Relaxed crystal structures

Ca2BiI (Fd-3m), relaxed in r2SCAN+rVV10:
{"group": "Fd-3m", "origin": 2, "cell": {"a": 13.103}, "sites": [["Ca", "32e", 0.2629, 0.2629, 0.2629], ["Bi", "16d", 0.5, 0.5, 0.5], ["I", "16c", 0, 0, 0]]}

BiIF2 (P-3m1), relaxed in r2SCAN+rVV10:
{"group": "P-3m1", "cell": {"a": 4.17, "c": 6.067}, "sites": [["Bi", "1a", 0, 0, 0], ["F", "2d", "1/3", "2/3", 0.0415], ["I", "1b", 0, 0, 0.5]]}

Ca2BiI (P-6m2), relaxed in r2SCAN+rVV10:
{"group": "P-6m2", "cell": {"a": 4.56, "c": 7.859}, "sites": [["Ca", "2g", 0, 0, 0.2195], ["Bi", "1c", "1/3", "2/3", 0], ["I", "1f", "2/3", "1/3", 0.5]]}

Ca2BiAt (P63/mmc), relaxed in r2SCAN+rVV10:
{"group": "P6_3/mmc", "cell": {"a": 4.679, "c": 15.37}, "sites": [["Ca", "4f", "1/3", "2/3", 0.102], ["Bi", "2a", 0, 0, 0], ["At", "2d", "1/3", "2/3", 0.75]]}

Ca2BiI (C2/c), relaxed in r2SCAN:
{"group": "C2/c", "cell": {"a": 9.235, "b": 18.324, "c": 8.104, "beta": 124.36}, "sites": [["Ca", "8f", 0.2037, 0.0631, 0.2178], ["Ca", "8f", 0.2332, 0.188, 0.7177], ["Bi", "4e", 0, 0.1946, 0.25], ["Bi", "4e", 0, 0.9309, 0.25], ["I", "4e", 0, 0.4446, 0.25], ["I", "4e", 0, 0.68, 0.25]]}

Ca2BiBr (I41/amd), relaxed in r2SCAN:
{"group": "I4_1/amd", "origin": 2, "cell": {"a": 6.282, "c": 13.179}, "sites": [["Ca", "8e", 0, 0.25, 0.1122], ["Bi", "4a", 0, 0.75, 0.125], ["Br", "4b", 0, 0.25, 0.375]]}

Ca2BiCl (I41/amd), relaxed in r2SCAN:
{"group": "I4_1/amd", "origin": 2, "cell": {"a": 6.218, "c": 12.711}, "sites": [["Ca", "8e", 0, 0.25, 0.1205], ["Bi", "4a", 0, 0.75, 0.125], ["Cl", "4b", 0, 0.25, 0.375]]}

Ca2BiBr (C2/c), relaxed in r2SCAN:
{"group": "C2/c", "cell": {"a": 8.944, "b": 17.931, "c": 7.958, "beta": 124.76}, "sites": [["Ca", "8f", 0.2241, 0.0627, 0.2275], ["Ca", "8f", 0.2375, 0.1882, 0.7267], ["Bi", "4e", 0, 0.1919, 0.25], ["Bi", "4e", 0, 0.9328, 0.25], ["Br", "4e", 0, 0.4456, 0.25], ["Br", "4e", 0, 0.68, 0.25]]}

Sr2BiBr (I41/amd), relaxed in r2SCAN+rVV10:
{"group": "I4_1/amd", "origin": 2, "cell": {"a": 6.594, "c": 13.478}, "sites": [["Sr", "8e", 0, 0.25, 0.1178], ["Bi", "4a", 0, 0.75, 0.125], ["Br", "4b", 0, 0.25, 0.375]]}

Ca2BiBr (I41/amd), relaxed in r2SCAN+rVV10:
{"group": "I4_1/amd", "origin": 2, "cell": {"a": 6.259, "c": 12.935}, "sites": [["Ca", "8e", 0, 0.25, 0.1155], ["Bi", "4a", 0, 0.75, 0.125], ["Br", "4b", 0, 0.25, 0.375]]}
